Relaxed surfaces of NbAs (P-6m2)

Miller indices refer to the conventional cell with roughly a = 3.4 Å, c = 3.5 Å. A slab's termination, or an adsorbate's site, needn't be the most stable one. Unless it was free, the lattice is the bulk crystal's, which may come from another functional.

A (10-10) slab (5 As and 5 Nb atoms), relaxed in r2SCAN with the first 4 atoms held:
10
Lattice="3.4267 0 0 0 3.461 0 0 0 27.6396" pbc="T T F"
As 0 1.731 11.347
Nb 0 0 13.325
As 1.713 1.731 14.314
Nb 1.713 0 16.293
Nb 0 0 7.542
As 1.713 1.731 8.353
Nb 1.713 0 10.338
As 0 1.731 17.292
Nb 0 0 19.265
As 1.713 1.731 20.281

A (11-21) slab (20 As and 20 Nb atoms), relaxed in r2SCAN:
40
Lattice="5.9352 0 0 0 7.7238 0 0 0 30.135" pbc="T T F"
Nb 5.569 0.406 7.915
As 1.142 2.469 8.024
As 3.924 6.137 8.02
Nb 3.051 0.746 8.988
Nb 5.903 4.612 8.97
As 3.942 3.053 9.664
As 0.989 6.884 9.68
Nb 2.982 5.389 10.428
Nb 0.006 1.534 10.45
As 1.014 3.854 11.219
As 3.97 7.677 11.268
Nb 2.996 2.283 11.986
Nb 0.019 6.136 12.003
As 1.008 0.722 12.763
As 3.97 4.588 12.754
Nb 0.016 3.041 13.527
Nb 2.977 6.899 13.534
As 3.974 1.487 14.302
As 1.004 5.349 14.305
Nb 2.985 3.799 15.063
Nb 0.017 7.664 15.072
As 1.006 2.252 15.833
As 3.971 6.114 15.83
Nb 2.984 0.698 16.608
Nb 0.01 4.564 16.601
As 3.975 3.018 17.372
As 1.002 6.875 17.381
Nb 0.029 1.457 18.149
Nb 2.987 5.327 18.132
As 1.002 3.786 18.867
As 3.982 7.609 18.916
Nb 2.974 2.206 19.685
Nb 0.014 6.075 19.707
As 0.974 0.686 20.471
As 3.956 4.579 20.455
Nb 0.084 2.994 21.147
Nb 2.935 6.851 21.165
As 4.11 1.27 22.111
As 0.957 5.326 22.115
Nb 2.601 3.333 22.22

A (11-22) slab (26 As and 26 Nb atoms), relaxed in r2SCAN with the first 24 atoms held:
52
Lattice="4.8704 0 0 0 11.8704 0 0 0 30.608" pbc="T T F"
Nb 3.713 2.968 12.26
As 1.278 3.957 12.26
Nb 3.713 8.903 12.26
As 1.278 9.892 12.26
Nb 2.508 0 13.478
As 0.073 0.989 13.478
Nb 2.508 5.935 13.478
As 0.073 6.924 13.478
Nb 1.303 2.968 14.695
As 3.738 3.957 14.695
Nb 1.303 8.903 14.695
As 3.738 9.892 14.695
Nb 0.097 0 15.913
As 2.532 0.989 15.913
Nb 0.097 5.935 15.913
As 2.532 6.924 15.913
Nb 3.762 2.968 17.13
As 1.327 3.957 17.13
Nb 3.762 8.903 17.13
As 1.327 9.892 17.13
Nb 2.557 0 18.348
As 0.121 0.989 18.348
Nb 2.557 5.935 18.348
As 0.121 6.924 18.348
As 1.228 9.874 7.298
Nb 3.543 8.802 7.627
As 0.163 6.823 8.447
As 0.043 0.99 8.507
Nb 2.4 11.779 8.684
Nb 2.589 6.102 8.757
As 3.626 3.885 9.686
Nb 1.294 8.889 9.792
Nb 1.162 2.914 9.909
As 3.711 9.884 9.867
Nb 0.069 0.028 11.004
As 2.481 0.986 11.042
Nb 0.036 5.903 11.008
As 2.48 6.929 11.091
As 3.79 3.962 19.517
Nb 1.365 2.935 19.601
Nb 1.331 8.93 19.603
As 3.79 9.888 19.567
As 2.559 6.916 20.741
Nb 0.238 11.817 20.699
Nb 0.105 5.921 20.815
As 2.644 0.916 20.921
Nb 3.677 3.136 21.852
Nb 3.871 8.811 21.924
As 1.357 9.892 22.1
As 1.232 3.854 22.163
Nb 2.725 5.831 22.981
As 0.169 6.904 23.311

A (21-31) slab (30 As and 30 Nb atoms), relaxed in r2SCAN with the first 30 atoms held:
60
Lattice="6.8706 0 0 1.6402 9.6017 0 0 0 30.7852" pbc="T T F"
Nb 2.564 3.231 11.658
Nb 3.384 8.032 11.658
As 1.726 0.903 12.547
As 2.546 5.704 12.547
Nb 4.307 0.438 12.725
Nb 5.127 5.239 12.725
As 4.29 2.911 13.614
As 5.11 7.712 13.614
Nb 6.871 2.446 13.792
Nb 7.691 7.247 13.792
As 6.033 0.118 14.681
As 6.853 4.919 14.681
Nb 2.564 4.454 14.859
Nb 3.384 9.255 14.859
As 1.726 2.126 15.748
As 2.546 6.927 15.748
Nb 4.307 1.661 15.926
Nb 5.127 6.462 15.926
As 4.29 4.134 16.815
As 5.11 8.935 16.815
Nb 6.871 3.669 16.993
Nb 7.691 8.47 16.993
As 6.033 1.341 17.882
As 6.853 6.142 17.882
Nb 1.743 0.876 18.06
Nb 2.564 5.677 18.06
As 1.726 3.349 18.949
As 2.546 8.15 18.949
Nb 4.307 2.884 19.127
Nb 5.127 7.685 19.127
As 7.386 7.283 8.048
Nb 6.282 0.199 8.077
As 6.889 2.728 8.204
Nb 2.492 1.981 8.664
Nb 2.93 6.844 8.945
As 2.555 4.384 9.219
As 3.336 9.298 9.21
Nb 5.105 3.988 9.596
Nb 5.917 8.865 9.621
As 5.102 6.45 10.378
As 4.301 1.715 10.455
Nb 6.899 1.271 10.572
Nb 7.711 6.081 10.556
As 6.862 3.743 11.483
As 7.676 8.518 11.52
As 3.482 0.55 19.945
As 4.269 5.379 19.98
Nb 6.063 0.087 20.209
Nb 6.864 4.891 20.213
As 6.067 2.557 21.092
As 6.843 7.388 21.101
Nb 1.854 2.043 21.258
Nb 2.581 6.89 21.301
Nb 4.402 4.172 22.23
Nb 5.016 8.914 22.212
As 2.547 9.401 22.185
As 1.765 4.478 22.321
As 4.104 1.632 22.911
Nb 6.519 5.702 22.958
As 4.189 6.62 23.408
